Relaxed structures: La5In3

One point defect at a time was put into La5In3: In vacancy (next to 2 In and 8 La); La-on-In antisite (next to 2 In and 8 La). The perfect cell has 32 atoms. Its lattice was held, and the atoms relaxed.

La5In3 (C2/c), relaxed in r2SCAN:
{"group": "C2/c", "cell": {"a": 14.408, "b": 12.947, "c": 6.322, "beta": 116.03}, "sites": [["In", "4e", 0, 0, 0.75], ["In", "8f", 0.16, 0.34, 0.6603], ["La", "4e", 0, 0.5, 0.25], ["La", "8f", 0.0875, 0.2195, 0.0878], ["La", "8f", 0.2196, 0.0875, 0.7194]]}

La5In3 (C2/c), relaxed in PBEsol:
{"group": "C2/c", "cell": {"a": 14.135, "b": 12.741, "c": 6.12, "beta": 115.66}, "sites": [["In", "4e", 0, 0.0001, 0.75], ["In", "8f", 0.1617, 0.3383, 0.6623], ["La", "4e", 0, 0.4996, 0.25], ["La", "8f", 0.0851, 0.2226, 0.0849], ["La", "8f", 0.2225, 0.0851, 0.7221]]}

A neutral In vacancy (next to 2 In and 8 La) in La5In3 (C2/c), 32-atom cell, relaxed in r2SCAN:
{"group": "C2", "cell": {"a": 14.408, "b": 12.947, "c": 12.645, "beta": 116.03}, "sites": [["In", "2b", 0, 0.0007, 0.5], ["In", "4c", 0.001, 0.9998, 0.2401], ["In", "4c", 0.16, 0.66, 0.9534], ["In", "4c", 0.1602, 0.3394, 0.2019], ["In", "4c", 0.1606, 0.6604, 0.4554], ["In", "4c", 0.1608, 0.3399, 0.707], ["La", "2a", 0, 0.5013, 0], ["La", "2b", 0, 0.5, 0.5], ["La", "4c", 0.0012, 0.4989, 0.2505], ["La", "4c", 0.0859, 0.782, 0.6703], ["La", "4c", 0.0864, 0.2189, 0.4159], ["La", "4c", 0.0896, 0.7751, 0.1758], ["La", "4c", 0.0902, 0.2238, 0.9166], ["La", "4c", 0.2179, 0.0863, 0.7381], ["La", "4c", 0.2192, 0.914, 0.483], ["La", "4c", 0.2235, 0.9102, 0.9835], ["La", "4c", 0.2248, 0.0901, 0.2424]]}

A neutral In vacancy (next to 2 In and 8 La) in La5In3 (C2/c), 32-atom cell, relaxed in PBEsol:
{"group": "C2", "cell": {"a": 14.135, "b": 12.741, "c": 12.241, "beta": 115.66}, "sites": [["In", "2a", 0, 0.0007, 0], ["In", "4c", 0.0006, 0, 0.7415], ["In", "4c", 0.1618, 0.6616, 0.4546], ["In", "4c", 0.162, 0.3381, 0.7038], ["In", "4c", 0.162, 0.6621, 0.9557], ["In", "4c", 0.1621, 0.3379, 0.2067], ["La", "2a", 0, 0.5007, 0], ["La", "2b", 0, 0.5007, 0.5], ["La", "4c", 0.0003, 0.4989, 0.7499], ["La", "4c", 0.0836, 0.779, 0.168], ["La", "4c", 0.084, 0.2221, 0.9144], ["La", "4c", 0.0866, 0.7747, 0.6725], ["La", "4c", 0.087, 0.2242, 0.4166], ["La", "4c", 0.2213, 0.084, 0.2383], ["La", "4c", 0.2222, 0.9164, 0.9845], ["La", "4c", 0.2238, 0.913, 0.4853], ["La", "4c", 0.2254, 0.0868, 0.7415]]}

A neutral La-on-In antisite (next to 2 In and 8 La) in La5In3 (C2/c), 32-atom cell, relaxed in r2SCAN:
32
Lattice="-6.4734 -6.4734 -3.1612 6.4734 -6.4734 -3.1612 0 0 12.6446" pbc="T T T"
In -0.002 -12.927 -4.793
La 1.134 -10.021 -3.16
In -2.085 -8.514 -3.16
La 3.643 -7.596 -3.141
La -0.013 -6.449 -1.579
La -1.142 -10.033 -0.027
In 2.066 -8.538 -0.015
La -3.562 -7.594 0.034
La 3.54 -5.313 -0.01
In -2.054 -4.373 0.017
La 1.141 -2.823 0.039
La 0.001 -6.473 1.581
La 6.456 -6.473 1.581
La 1.141 -10.124 3.122
In -2.054 -8.574 3.144
La -3.562 -5.353 3.128
La 3.54 -7.634 3.171
In 2.066 -4.409 3.176
La -1.142 -2.914 3.188
La -0.013 -6.498 4.74
La -1.127 -10.09 6.301
In 2.083 -8.548 6.321
La -3.628 -7.624 6.334
La 3.643 -5.351 6.302
In -2.085 -4.433 6.321
La 1.134 -2.926 6.321
In -6.463 -6.473 7.903
La 0.018 -6.473 7.903
In -0.002 -0.02 7.954
La -3.628 -5.323 9.472
In 2.083 -4.399 9.485
La -1.127 -2.857 9.505

A neutral La-on-In antisite (next to 2 In and 8 La) in La5In3 (C2/c), 32-atom cell, relaxed in PBEsol:
32
Lattice="-6.3705 -6.3705 -3.0602 6.3705 -6.3705 -3.0602 0 0 12.2407" pbc="T T T"
In 0.001 -12.732 -4.673
La 1.082 -9.865 -3.07
In -2.077 -8.424 -3.063
La 3.544 -7.461 -3.078
La -0.008 -6.39 -1.531
La -1.082 -9.876 -0.014
In 2.062 -8.435 -0.007
La -3.498 -7.447 0.017
La 3.481 -5.283 -0.024
In -2.046 -4.304 0.003
La 1.089 -2.833 0.001
La 0.004 -6.371 1.53
La 6.362 -6.371 1.53
La -3.498 -5.294 3.043
La 1.089 -9.908 3.059
In -2.046 -8.437 3.057
La 3.481 -7.458 3.084
In 2.062 -4.306 3.067
La -1.082 -2.865 3.074
La -0.008 -6.351 4.592
La -1.082 -9.885 6.103
In 2.064 -8.421 6.12
La -3.531 -7.478 6.134
La 3.544 -5.28 6.138
In -2.077 -4.317 6.123
La 1.082 -2.876 6.131
In -6.361 -6.371 7.65
La -0.003 -6.371 7.65
In 0.001 -0.009 7.733
La -3.531 -5.263 9.167
In 2.064 -4.32 9.18
La -1.082 -2.856 9.197
